Relaxed structures from a DFT study of interstitial Na at the Si core of the basal 30° Shockley partial in SiC (P63mc)

They can include metastable forms and reference structures, such as a clean host or a free molecule. Learned potentials proposed many of the starting structures, and made any amorphous part.

The defect in the dipole's cell (C448NaSi448, charge -1), relaxed in r2SCAN:
897
Lattice="19.1785 -20.1684 -0.681 18.2296 20.1684 0.7312 0 0 12.3107" pbc="T T T"
Si 11.866 0.264 0.038
C 19.049 -2.834 0.13
C 24.47 -2.812 0.135
Si 20.823 -2.203 0.09
C 15.386 -0.331 0.07
C 17.274 -17.959 0.207
Si 20.836 -17.334 0.206
C 20.895 -5.354 0.221
Si 19.105 -4.73 0.21
Si 15.481 -2.22 0.176
C 15.553 -15.438 0.291
C 20.888 -15.444 0.256
Si 19.114 -14.811 0.266
C 19.141 -12.916 0.292
C 24.502 -12.931 0.32
Si 15.585 -12.291 0.323
Si 20.926 -12.291 0.294
C 15.592 -10.407 0.321
C 20.932 -10.401 0.302
Si 17.369 -9.775 0.298
Si 22.715 -9.763 0.325
C 12.033 -7.894 0.349
C 17.358 -7.883 0.275
C 22.705 -7.862 0.315
Si 15.581 -7.263 0.289
Si 20.92 -7.244 0.274
C 15.557 -5.378 0.258
Si 13.779 -4.757 0.302
Si 24.496 -4.711 0.265
C 13.733 -2.864 0.265
Si 10.248 -2.319 0.332
Si 26.288 -2.206 0.257
C 13.806 -12.906 0.36
C 10.258 -10.39 0.419
C 26.289 -10.411 0.401
Si 12.038 -9.776 0.369
Si 10.254 -7.286 0.411
Si 26.285 -7.227 0.428
C 10.25 -5.415 0.416
C 26.283 -5.345 0.416
Si 28.074 -9.775 0.471
C 28.074 -7.873 0.507
Si 8.481 -4.785 0.493
C 8.487 -2.907 0.535
C 31.707 -5.372 0.643
Si 29.927 -4.733 0.61
Si 8.668 0.247 0.592
C 3.228 -2.846 0.678
Si 5.003 -2.222 0.657
C 30.066 -2.842 0.778
Si 31.823 -2.206 0.779
C 5.077 -0.328 0.755
Si 3.329 0.312 0.788
C 31.907 -0.303 0.881
Si 35.431 0.317 0.863
C 3.427 2.201 0.882
Si 7.051 2.787 0.944
Si 30.163 0.33 0.953
C 8.848 2.113 0.991
C 30.209 2.237 1.039
Si 33.742 2.841 0.976
C 7.09 4.682 1.003
Si 5.303 5.337 0.971
Si 28.487 2.973 1.136
Si 10.697 5.295 1.127
Si 32.018 5.371 1.069
C 10.691 7.206 1.135
Si 7.113 7.859 1.051
C 28.493 4.83 1.151
Si 26.712 5.424 1.217
C 26.71 7.301 1.216
Si 12.474 7.847 1.216
Si 28.489 7.905 1.161
C 12.471 9.742 1.234
Si 24.928 10.4 1.22
C 24.932 12.281 1.219
C 24.999 2.248 1.273
Si 12.521 2.784 1.349
Si 23.221 2.861 1.333
C 12.496 4.68 1.259
C 17.862 4.725 1.345
C 23.181 4.753 1.297
Si 16.074 5.347 1.322
Si 21.403 5.372 1.323
C 16.053 7.242 1.285
C 21.384 7.265 1.299
Si 17.828 7.874 1.302
Si 23.154 7.898 1.271
C 17.822 9.762 1.296
C 23.151 9.777 1.259
Si 14.255 10.382 1.274
Si 19.6 10.398 1.292
C 14.269 12.279 1.302
C 19.612 12.29 1.304
Si 12.488 12.908 1.275
Si 17.836 12.911 1.32
Si 23.163 12.909 1.269
C 23.18 14.791 1.304
Si 21.417 15.43 1.346
Si 25.083 0.336 1.371
C 14.336 2.188 1.411
C 19.696 2.216 1.395
Si 17.911 2.836 1.405
C 17.868 14.8 1.359
Si 16.097 15.433 1.369
C 16.16 17.329 1.444
Si 17.939 17.96 1.444
C 18.046 -0.322 1.543
C 23.341 -0.3 1.465
Si 19.794 0.32 1.491
C 18.014 19.857 1.515
Si 23.51 -2.191 1.627
Si 14.446 0.297 1.585
C 19.934 -17.961 1.733
C 16.38 -2.848 1.71
C 21.725 -2.823 1.653
Si 18.135 -2.212 1.652
C 12.657 -0.353 1.685
Si 18.169 -17.331 1.753
C 18.216 -15.442 1.801
Si 16.447 -14.809 1.829
Si 21.793 -14.816 1.804
C 21.818 -12.919 1.832
Si 18.252 -12.292 1.835
C 18.259 -10.405 1.836
Si 20.038 -9.77 1.835
C 14.693 -7.883 1.838
C 20.026 -7.876 1.814
Si 18.246 -7.256 1.804
C 18.218 -5.369 1.76
C 23.579 -5.339 1.806
Si 16.436 -4.741 1.776
Si 21.783 -4.721 1.753
Si 12.823 -2.235 1.797
C 16.471 -12.916 1.854
Si 12.925 -12.276 1.908
Si 23.607 -12.295 1.855
C 12.928 -10.398 1.901
C 23.609 -10.402 1.873
Si 14.703 -9.773 1.862
Si 25.394 -9.763 1.933
Si 12.914 -7.268 1.875
Si 23.599 -7.233 1.863
C 12.892 -5.381 1.858
Si 11.113 -4.759 1.938
C 11.063 -2.833 1.945
Si 9.366 -9.774 1.967
C 9.364 -7.898 1.956
C 25.386 -7.861 1.953
Si 7.592 -7.276 2.018
C 7.601 -5.401 2.043
Si 27.193 -4.655 1.954
C 27.215 -2.721 1.955
Si 28.967 -7.231 2.066
C 28.982 -5.33 2.103
Si 5.843 -4.75 2.108
Si 7.667 -2.259 2.118
Si 32.599 -4.73 2.207
C 5.88 -2.857 2.168
Si 2.358 -2.21 2.23
Si 29.063 -2.176 2.242
C 7.828 -0.368 2.196
C 32.678 -2.834 2.31
Si 34.46 -2.207 2.317
C 2.427 -0.315 2.306
Si 0.674 0.317 2.333
Si 6.027 0.287 2.282
C 34.538 -0.309 2.396
Si 32.777 0.324 2.438
Si 27.631 0.549 2.372
Si 4.345 2.819 2.438
C 29.275 -0.294 2.495
C 6.127 2.173 2.451
C 32.851 2.217 2.514
C 4.395 4.711 2.495
Si 9.78 2.726 2.621
Si 31.096 2.857 2.577
C 9.791 4.643 2.63
C 31.127 4.749 2.615
Si 8.001 5.309 2.567
C 8.009 7.218 2.595
C 27.615 2.379 2.694
Si 29.373 5.423 2.682
C 29.378 7.3 2.692
Si 9.794 7.848 2.665
C 9.79 9.749 2.699
C 25.816 9.78 2.749
Si 25.844 2.933 2.782
C 25.827 4.804 2.769
Si 13.393 5.326 2.8
Si 24.051 5.403 2.82
C 13.376 7.226 2.768
C 18.72 7.255 2.845
C 24.043 7.287 2.806
Si 15.155 7.863 2.815
Si 20.492 7.885 2.837
Si 25.818 7.907 2.762
C 15.149 9.754 2.818
C 20.488 9.771 2.827
Si 11.572 10.388 2.763
Si 16.929 10.391 2.835
Si 22.264 10.403 2.804
C 11.576 12.292 2.799
C 22.273 12.291 2.81
Si 20.502 12.914 2.843
C 26.024 -0.234 2.947
C 11.605 2.133 2.892
C 22.341 2.235 2.885
Si 15.235 2.822 2.937
Si 20.566 2.849 2.919
C 15.188 4.711 2.861
C 20.521 4.739 2.873
Si 18.741 5.361 2.876
C 16.942 12.287 2.854
Si 15.162 12.91 2.851
C 15.197 14.801 2.894
C 20.527 14.8 2.88
Si 18.761 15.433 2.906
C 20.674 -0.31 3.042
Si 22.422 0.337 2.981
C 17.031 2.205 2.954
C 18.812 17.327 2.969
C 15.394 -0.336 3.113
Si 17.139 0.309 3.061
C 19.018 -2.837 3.2
C 24.42 -2.787 3.215
Si 15.482 -2.225 3.239
Si 20.776 -2.202 3.155
C 17.274 -17.958 3.285
Si 20.838 -17.334 3.282
C 20.889 -15.444 3.334
Si 19.114 -14.811 3.344
C 15.558 -5.378 3.332
C 20.883 -5.36 3.295
Si 19.095 -4.732 3.285
Si 24.474 -4.692 3.347
C 13.734 -2.869 3.321
Si 26.209 -2.102 3.345
Si 11.788 0.253 3.287
C 15.554 -15.437 3.369
C 13.806 -12.905 3.438
C 19.14 -12.917 3.37
C 24.5 -12.926 3.398
Si 15.585 -12.291 3.4
Si 20.925 -12.292 3.371
C 15.592 -10.406 3.395
C 20.93 -10.403 3.379
Si 12.038 -9.774 3.445
Si 17.369 -9.775 3.374
Si 22.713 -9.767 3.403
C 12.034 -7.893 3.426
C 17.359 -7.882 3.35
C 22.698 -7.872 3.391
Si 15.582 -7.263 3.366
Si 20.915 -7.248 3.351
Si 13.78 -4.76 3.374
C 10.258 -10.386 3.497
C 26.289 -10.408 3.48
Si 28.071 -9.767 3.549
Si 10.255 -7.287 3.479
Si 26.283 -7.202 3.502
C 10.249 -5.417 3.486
C 26.281 -5.29 3.487
C 28.066 -7.857 3.586
Si 8.478 -4.791 3.582
C 8.475 -2.918 3.646
Si 10.227 -2.317 3.593
C 31.677 -5.352 3.717
Si 29.888 -4.7 3.685
C 3.23 -2.845 3.75
Si 5.005 -2.222 3.726
C 29.924 -2.804 3.801
Si 31.751 -2.196 3.841
C 5.087 -0.327 3.798
Si 3.333 0.311 3.845
Si 8.593 0.262 3.842
Si 35.431 0.319 3.942
C 31.868 -0.297 3.968
Si 30.107 0.343 4.037
C 3.43 2.201 3.957
Si 7.037 2.803 4.029
Si 5.3 5.343 4.05
C 8.812 2.137 4.088
C 30.203 2.239 4.118
Si 33.742 2.842 4.054
C 7.082 4.693 4.082
Si 32.019 5.372 4.148
Si 7.112 7.861 4.13
C 10.216 -0.508 4.156
Si 28.474 2.942 4.212
C 28.488 4.815 4.228
Si 10.699 5.296 4.202
C 10.691 7.208 4.211
Si 28.488 7.91 4.239
C 24.968 2.313 4.33
C 12.501 4.685 4.33
Si 26.712 5.426 4.294
C 26.71 7.304 4.293
Si 12.474 7.851 4.292
Si 23.152 7.901 4.348
C 12.468 9.75 4.31
C 23.151 9.78 4.336
Si 24.928 10.402 4.297
C 24.933 12.283 4.295
Si 23.163 12.909 4.344
Si 25.048 0.436 4.396
Si 12.535 2.794 4.42
Si 23.2 2.888 4.401
C 17.859 4.725 4.423
C 23.169 4.772 4.373
Si 16.072 5.346 4.4
Si 21.395 5.381 4.4
C 16.052 7.242 4.363
C 21.38 7.271 4.377
Si 17.827 7.875 4.379
C 17.822 9.763 4.373
Si 14.251 10.388 4.351
Si 19.599 10.399 4.369
C 14.259 12.288 4.379
C 19.611 12.291 4.382
Si 12.473 12.922 4.354
Si 17.835 12.912 4.397
C 17.867 14.801 4.436
C 23.181 14.792 4.377
Si 16.096 15.434 4.446
Si 21.418 15.431 4.421
C 23.313 -0.278 4.513
C 14.354 2.189 4.483
C 19.692 2.218 4.474
Si 17.907 2.835 4.484
C 16.161 17.329 4.519
Si 17.94 17.961 4.521
C 18.023 -0.321 4.625
Si 14.532 0.295 4.647
Si 19.777 0.32 4.571
C 18.013 19.857 4.595
C 21.65 -2.822 4.702
Si 18.121 -2.212 4.732
Si 23.402 -2.182 4.656
C 12.843 -0.369 4.741
C 19.937 -17.961 4.81
Si 18.17 -17.332 4.831
C 18.213 -5.367 4.839
Si 21.766 -4.719 4.823
C 16.365 -2.845 4.79
C 18.217 -15.442 4.879
Si 16.446 -14.808 4.907
Si 21.79 -14.812 4.883
C 16.47 -12.915 4.932
C 21.817 -12.915 4.91
Si 18.251 -12.292 4.913
Si 23.607 -12.293 4.935
C 18.257 -10.404 4.914
Si 14.708 -9.778 4.939
Si 20.037 -9.77 4.913
C 14.705 -7.895 4.916
C 20.024 -7.876 4.893
Si 18.244 -7.255 4.883
Si 23.592 -7.236 4.933
C 12.926 -5.42 4.936
C 23.563 -5.353 4.87
Si 16.43 -4.74 4.856
Si 12.87 -2.263 4.871
Si 12.926 -12.274 4.986
C 12.93 -10.396 4.978
C 23.61 -10.398 4.952
Si 9.367 -9.769 5.046
Si 25.396 -9.754 5.009
C 9.367 -7.89 5.035
C 25.387 -7.843 5.027
Si 12.931 -7.287 4.953
Si 11.154 -4.839 5.012
C 11.165 -3.01 5.015
C 27.129 -2.689 5.03
Si 7.591 -7.278 5.097
Si 28.958 -7.215 5.148
C 7.593 -5.406 5.124
Si 27.161 -4.626 5.067
C 28.963 -5.31 5.185
Si 5.833 -4.756 5.186
C 5.848 -2.87 5.248
Si 7.604 -2.251 5.2
Si 32.593 -4.728 5.277
Si 2.365 -2.21 5.308
Si 28.986 -2.154 5.343
C 7.616 -0.359 5.297
C 32.659 -2.832 5.355
Si 34.448 -2.206 5.378
C 2.445 -0.314 5.382
Si 0.682 0.316 5.41
Si 5.931 0.303 5.374
C 29.163 -0.263 5.546
C 34.534 -0.309 5.468
Si 32.775 0.325 5.504
C 6.102 2.187 5.531
Si 4.335 2.832 5.518
C 32.849 2.218 5.589
Si 31.094 2.858 5.649
C 4.389 4.719 5.573
Si 8.003 5.31 5.643
C 27.581 2.398 5.748
Si 9.799 2.74 5.688
C 9.796 4.65 5.707
C 31.126 4.75 5.691
Si 29.373 5.427 5.75
C 8.009 7.219 5.673
Si 9.793 7.85 5.742
C 25.818 4.82 5.847
C 13.375 7.224 5.845
C 29.378 7.303 5.767
Si 25.817 7.909 5.839
C 9.788 9.754 5.776
C 25.817 9.783 5.827
Si 11.569 10.394 5.841
C 10.244 -0.517 5.896
C 25.866 -0.147 5.914
Si 25.82 2.955 5.85
C 15.187 4.71 5.942
Si 13.391 5.323 5.88
Si 24.044 5.413 5.898
C 18.719 7.256 5.923
C 24.04 7.294 5.884
Si 15.154 7.863 5.892
Si 20.491 7.888 5.915
C 15.148 9.755 5.893
C 20.488 9.773 5.905
Si 16.928 10.392 5.912
Si 22.264 10.404 5.882
C 11.569 12.301 5.878
C 16.94 12.288 5.93
C 22.274 12.293 5.888
Si 15.159 12.912 5.927
Si 20.502 12.915 5.921
Si 22.417 0.346 6.048
C 11.636 2.152 5.951
C 17.03 2.205 6.038
C 22.341 2.245 5.963
Si 15.232 2.821 6.019
Si 20.564 2.852 5.998
C 20.519 4.742 5.95
Si 18.74 5.362 5.954
C 15.192 14.803 5.966
C 20.528 14.801 5.957
Si 18.761 15.434 5.982
C 18.815 17.329 6.046
C 20.673 -0.309 6.119
Si 27.566 0.568 6.065
C 24.222 -2.827 6.182
Si 20.766 -2.201 6.235
C 15.388 -0.332 6.226
Si 11.867 0.263 6.194
Si 17.137 0.31 6.163
C 19.012 -2.836 6.282
Si 15.484 -2.221 6.333
Si 25.895 -1.987 6.264
C 17.272 -17.959 6.362
Si 20.837 -17.333 6.362
C 15.552 -15.437 6.446
C 20.888 -15.443 6.412
Si 19.114 -14.811 6.422
C 19.14 -12.916 6.448
Si 20.925 -12.291 6.45
C 17.36 -7.881 6.431
Si 15.582 -7.262 6.445
Si 20.915 -7.246 6.429
C 15.558 -5.377 6.415
C 20.883 -5.356 6.375
Si 19.094 -4.731 6.365
Si 24.442 -4.696 6.408
C 13.735 -2.864 6.421
C 13.805 -12.906 6.516
C 24.502 -12.928 6.476
Si 15.585 -12.291 6.479
C 15.592 -10.406 6.476
C 20.93 -10.401 6.457
Si 12.038 -9.775 6.525
Si 17.369 -9.774 6.454
Si 22.713 -9.763 6.482
C 12.034 -7.893 6.505
C 22.699 -7.867 6.471
Si 13.78 -4.757 6.458
Si 10.249 -2.319 6.488
C 10.258 -10.389 6.575
C 26.288 -10.405 6.555
Si 28.069 -9.763 6.626
Si 10.255 -7.286 6.567
Si 26.279 -7.185 6.588
C 10.25 -5.414 6.572
C 26.266 -5.266 6.588
Si 8.481 -4.785 6.649
C 28.064 -7.853 6.666
C 8.488 -2.907 6.691
Si 8.668 0.247 6.748
C 31.69 -5.358 6.791
Si 29.903 -4.706 6.758
C 3.229 -2.846 6.833
C 29.98 -2.81 6.845
Si 5.003 -2.222 6.812
Si 31.776 -2.203 6.901
C 5.077 -0.328 6.91
Si 3.329 0.312 6.943
C 31.878 -0.301 7.029
Si 35.427 0.318 7.016
C 3.428 2.202 7.038
Si 30.128 0.33 7.101
C 8.848 2.113 7.146
Si 7.051 2.787 7.099
Si 33.739 2.841 7.13
Si 5.304 5.338 7.127
C 30.195 2.238 7.188
C 7.09 4.683 7.158
Si 32.016 5.37 7.225
Si 7.112 7.862 7.206
Si 28.478 2.987 7.27
C 28.49 4.84 7.3
Si 10.697 5.296 7.282
C 10.691 7.208 7.288
Si 28.488 7.906 7.317
C 24.966 2.318 7.415
C 12.496 4.68 7.413
Si 26.707 5.429 7.373
C 16.053 7.243 7.44
C 26.708 7.305 7.373
Si 12.474 7.85 7.368
Si 23.151 7.901 7.428
C 12.469 9.747 7.384
C 23.151 9.78 7.415
Si 14.252 10.386 7.428
Si 19.599 10.399 7.447
Si 24.928 10.401 7.376
C 24.932 12.281 7.374
Si 12.479 12.919 7.433
Si 23.163 12.909 7.424
Si 25.006 0.436 7.475
Si 12.522 2.784 7.504
Si 23.2 2.892 7.484
C 17.861 4.726 7.501
C 23.168 4.774 7.452
Si 16.074 5.348 7.477
Si 21.394 5.382 7.478
C 21.379 7.272 7.454
Si 17.827 7.875 7.457
C 17.822 9.763 7.45
C 14.263 12.285 7.455
C 19.611 12.291 7.459
Si 17.835 12.913 7.474
C 17.866 14.802 7.511
C 23.18 14.791 7.459
Si 16.094 15.434 7.519
Si 21.417 15.43 7.501
C 23.298 -0.283 7.602
C 14.337 2.187 7.567
C 19.699 2.218 7.556
Si 17.912 2.836 7.563
C 16.152 17.33 7.586
Si 17.935 17.961 7.593
Si 23.395 -2.188 7.729
C 18.047 -0.322 7.706
Si 14.448 0.297 7.742
Si 19.794 0.321 7.656
C 18.011 19.857 7.668
C 21.648 -2.824 7.797
Si 18.136 -2.212 7.82
C 12.659 -0.353 7.841
C 19.934 -17.961 7.887
Si 18.168 -17.331 7.907
C 18.219 -5.366 7.921
Si 16.437 -4.741 7.936
Si 21.767 -4.719 7.909
C 16.382 -2.848 7.873
C 18.216 -15.442 7.956
Si 16.446 -14.809 7.984
Si 21.793 -14.816 7.959
C 16.471 -12.916 8.01
C 21.819 -12.918 7.987
Si 18.252 -12.292 7.991
Si 23.607 -12.293 8.012
C 18.259 -10.404 7.992
C 23.609 -10.399 8.029
Si 14.703 -9.774 8.017
Si 20.039 -9.769 7.992
C 14.694 -7.883 7.994
C 20.027 -7.873 7.973
Si 12.914 -7.268 8.031
Si 18.247 -7.254 7.963
Si 23.594 -7.23 8.015
C 12.893 -5.381 8.014
C 23.565 -5.34 7.958
Si 12.825 -2.235 7.954
Si 12.924 -12.277 8.064
C 12.928 -10.399 8.056
Si 9.366 -9.774 8.123
Si 25.395 -9.756 8.084
C 9.364 -7.899 8.111
C 25.384 -7.85 8.103
Si 11.114 -4.759 8.093
C 11.065 -2.833 8.101
Si 7.592 -7.276 8.173
Si 28.984 -7.239 8.226
C 7.601 -5.401 8.199
Si 27.258 -4.652 8.192
C 29.025 -5.361 8.264
Si 5.842 -4.75 8.263
C 5.88 -2.857 8.324
Si 7.667 -2.259 8.273
Si 32.601 -4.731 8.355
C 27.48 -2.871 8.397
C 32.67 -2.832 8.434
Si 2.356 -2.21 8.384
Si 29.144 -2.227 8.439
C 7.827 -0.368 8.351
Si 6.027 0.287 8.438
Si 27.621 0.601 8.375
Si 34.454 -2.208 8.455
Si 25.93 -2 8.542
C 2.425 -0.315 8.46
C 34.532 -0.309 8.545
Si 0.672 0.317 8.487
Si 32.769 0.322 8.586
C 6.127 2.174 8.606
Si 4.345 2.82 8.593
C 4.395 4.711 8.65
C 29.243 -0.296 8.656
C 32.845 2.215 8.665
Si 31.089 2.853 8.728
Si 8.001 5.309 8.721
C 8.009 7.219 8.749
C 27.612 2.391 8.827
Si 9.78 2.727 8.776
C 9.79 4.643 8.785
C 31.123 4.745 8.77
Si 29.369 5.418 8.838
C 29.376 7.296 8.849
Si 9.793 7.849 8.818
Si 25.838 2.931 8.939
C 25.823 4.804 8.929
C 13.377 7.225 8.921
Si 25.817 7.906 8.92
C 9.791 9.75 8.851
C 25.816 9.78 8.906
Si 11.577 10.383 8.919
C 25.983 -0.145 8.975
C 11.605 2.133 9.047
C 22.351 2.237 9.048
C 15.189 4.71 9.017
C 20.523 4.739 9.03
Si 13.394 5.326 8.954
Si 18.742 5.36 9.033
Si 24.049 5.404 8.977
C 18.72 7.254 9.001
C 24.042 7.288 8.962
Si 15.155 7.862 8.969
Si 20.492 7.886 8.994
C 15.15 9.753 8.97
C 20.488 9.771 8.983
Si 16.93 10.391 8.989
Si 22.264 10.403 8.96
C 11.588 12.281 8.956
C 16.943 12.286 9.008
C 22.273 12.291 8.966
Si 15.163 12.909 9.004
Si 20.501 12.914 8.998
C 15.199 14.8 9.044
C 20.526 14.8 9.034
Si 22.437 0.337 9.146
C 17.032 2.205 9.112
Si 15.236 2.822 9.094
Si 20.571 2.849 9.08
Si 18.759 15.433 9.059
C 18.808 17.327 9.121
C 20.689 -0.308 9.212
Si 17.143 0.309 9.223
C 24.379 -2.793 9.268
Si 20.799 -2.199 9.338
C 15.397 -0.336 9.272
C 17.272 -17.959 9.438
Si 20.838 -17.334 9.437
Si 19.1 -4.729 9.449
C 19.034 -2.834 9.376
Si 15.485 -2.224 9.4
Si 11.788 0.253 9.442
C 15.553 -15.438 9.523
C 20.888 -15.444 9.489
Si 19.114 -14.811 9.499
C 19.141 -12.916 9.525
Si 20.926 -12.291 9.527
C 20.931 -10.401 9.535
Si 17.369 -9.774 9.53
C 17.36 -7.882 9.507
Si 15.582 -7.263 9.523
Si 20.918 -7.244 9.511
C 15.559 -5.378 9.49
C 20.888 -5.353 9.461
Si 13.781 -4.76 9.53
Si 24.502 -4.691 9.481
C 13.737 -2.869 9.479
C 13.806 -12.907 9.593
C 24.499 -12.927 9.553
Si 15.585 -12.291 9.555
C 15.592 -10.407 9.551
C 26.289 -10.41 9.631
Si 12.037 -9.776 9.601
Si 22.715 -9.763 9.56
C 12.033 -7.894 9.582
C 22.702 -7.864 9.551
Si 10.254 -7.288 9.635
C 10.248 -5.417 9.642
C 10.257 -10.389 9.653
Si 28.074 -9.773 9.703
C 28.075 -7.872 9.741
Si 26.287 -7.211 9.663
C 26.291 -5.325 9.661
Si 8.478 -4.791 9.738
Si 10.227 -2.317 9.748
Si 29.933 -4.725 9.843
C 8.474 -2.918 9.801
C 31.714 -5.371 9.874
C 3.228 -2.845 9.904
Si 5.004 -2.222 9.881
C 30.066 -2.829 9.981
Si 31.816 -2.205 10.006
C 5.086 -0.327 9.953
Si 3.333 0.311 10
Si 8.593 0.262 9.997
C 31.88 -0.301 10.123
Si 35.43 0.317 10.093
C 3.43 2.201 10.112
Si 30.117 0.335 10.202
C 8.812 2.137 10.243
Si 7.036 2.803 10.184
Si 33.74 2.841 10.207
C 7.082 4.693 10.237
Si 5.3 5.343 10.205
Na 27.503 -1.083 10.283
C 10.215 -0.508 10.31
C 30.205 2.231 10.275
Si 32.017 5.369 10.302
Si 7.112 7.86 10.283
Si 28.474 2.92 10.366
C 28.485 4.799 10.386
Si 10.699 5.295 10.356
C 10.692 7.206 10.364
Si 12.475 7.845 10.446
Si 28.488 7.906 10.395
C 25.001 2.263 10.507
C 12.501 4.685 10.485
C 23.181 4.756 10.53
Si 26.711 5.416 10.453
C 16.052 7.241 10.518
C 21.384 7.266 10.532
C 26.71 7.297 10.451
Si 17.828 7.873 10.535
Si 23.154 7.898 10.505
C 12.473 9.739 10.463
C 17.822 9.761 10.529
C 23.151 9.778 10.493
Si 14.256 10.381 10.506
Si 19.599 10.398 10.525
Si 24.928 10.401 10.453
C 14.272 12.278 10.534
C 19.612 12.29 10.537
C 24.932 12.282 10.451
Si 12.491 12.908 10.51
Si 23.163 12.909 10.5
C 23.18 14.792 10.532
Si 25.109 0.363 10.581
C 14.353 2.189 10.638
C 19.698 2.216 10.634
Si 12.534 2.794 10.575
Si 17.911 2.834 10.641
Si 23.224 2.865 10.567
C 17.861 4.724 10.58
Si 16.074 5.345 10.555
Si 21.403 5.373 10.556
Si 17.836 12.911 10.552
C 17.867 14.8 10.59
Si 16.096 15.432 10.599
Si 21.416 15.43 10.576
C 23.368 -0.292 10.683
Si 19.791 0.319 10.736
C 16.156 17.328 10.667
Si 17.937 17.96 10.672
C 18.012 19.857 10.747
Si 23.551 -2.182 10.84
C 18.033 -0.32 10.786
Si 14.531 0.296 10.803
C 21.75 -2.816 10.883
Si 18.134 -2.21 10.898
C 12.842 -0.368 10.896
C 19.937 -17.962 10.965
Si 18.169 -17.333 10.985
C 18.216 -15.442 11.034
Si 21.789 -14.813 11.038
Si 18.245 -7.254 11.04
C 18.216 -5.366 10.999
C 23.589 -5.33 11.03
Si 16.433 -4.739 11.014
Si 21.793 -4.714 10.985
C 16.374 -2.844 10.952
Si 12.869 -2.262 11.027
Si 16.446 -14.809 11.062
C 16.47 -12.915 11.087
C 21.817 -12.917 11.065
Si 12.925 -12.277 11.141
Si 18.252 -12.292 11.068
Si 23.606 -12.295 11.09
C 12.929 -10.399 11.133
C 18.258 -10.404 11.07
C 23.609 -10.402 11.107
Si 14.707 -9.78 11.095
Si 20.038 -9.769 11.069
C 14.704 -7.896 11.071
C 20.026 -7.874 11.05
Si 12.93 -7.288 11.109
Si 23.605 -7.228 11.091
C 12.925 -5.421 11.091
Si 9.367 -9.771 11.201
Si 25.395 -9.764 11.163
C 9.366 -7.891 11.19
C 25.387 -7.865 11.182
Si 11.153 -4.839 11.167
Si 27.251 -4.684 11.234
C 11.164 -3.01 11.17
Si 7.591 -7.278 11.252
Si 28.99 -7.253 11.298
C 7.593 -5.406 11.279
C 29.032 -5.382 11.337
Si 5.832 -4.756 11.341
Si 32.61 -4.736 11.437
C 5.847 -2.87 11.403
Si 7.603 -2.251 11.355
C 27.476 -2.933 11.473
C 32.696 -2.839 11.533
Si 2.363 -2.21 11.462
Si 34.468 -2.209 11.543
C 7.615 -0.358 11.452
C 2.445 -0.315 11.537
Si 5.93 0.303 11.529
Si 29.17 -2.299 11.582
C 34.543 -0.31 11.623
Si 0.681 0.316 11.565
C 29.207 -0.303 11.74
Si 32.787 0.324 11.659
C 6.102 2.187 11.686
C 32.852 2.217 11.744
Si 4.334 2.831 11.673
C 4.388 4.718 11.728
Si 9.799 2.74 11.843
Si 31.097 2.856 11.805
C 31.127 4.748 11.846
Si 8.002 5.309 11.798
C 8.009 7.218 11.827
C 27.603 2.368 11.924
C 9.796 4.65 11.862
Si 29.372 5.417 11.907
C 29.378 7.295 11.922
Si 9.795 7.845 11.897
C 9.793 9.744 11.93
Si 25.841 2.922 12.022
C 25.825 4.796 12.009
Si 13.391 5.322 12.036
C 13.375 7.222 12.002
C 24.043 7.285 12.04
Si 15.154 7.86 12.047
Si 25.819 7.906 11.995
C 15.15 9.75 12.05
C 25.817 9.781 11.982
Si 11.58 10.378 11.996
Si 22.264 10.403 12.037
C 11.594 12.272 12.032
C 22.274 12.292 12.043
C 10.243 -0.517 12.05
C 25.994 -0.308 12.137
C 11.636 2.152 12.106
C 22.357 2.227 12.123
C 15.187 4.71 12.097
C 20.527 4.735 12.106
Si 18.744 5.359 12.11
Si 24.052 5.399 12.055
C 18.722 7.253 12.078
Si 20.494 7.883 12.071
C 20.489 9.769 12.06
Si 16.93 10.389 12.068
C 16.945 12.284 12.087
Si 15.166 12.906 12.083
Si 20.502 12.914 12.076
C 15.205 14.797 12.126
C 20.528 14.801 12.112
Si 18.76 15.434 12.138
Si 22.458 0.328 12.216
C 17.028 2.205 12.192
Si 15.231 2.821 12.174
Si 20.576 2.845 12.155
C 18.811 17.329 12.2
C 20.703 -0.311 12.279
Si 17.136 0.311 12.317
Si 27.62 0.563 12.352
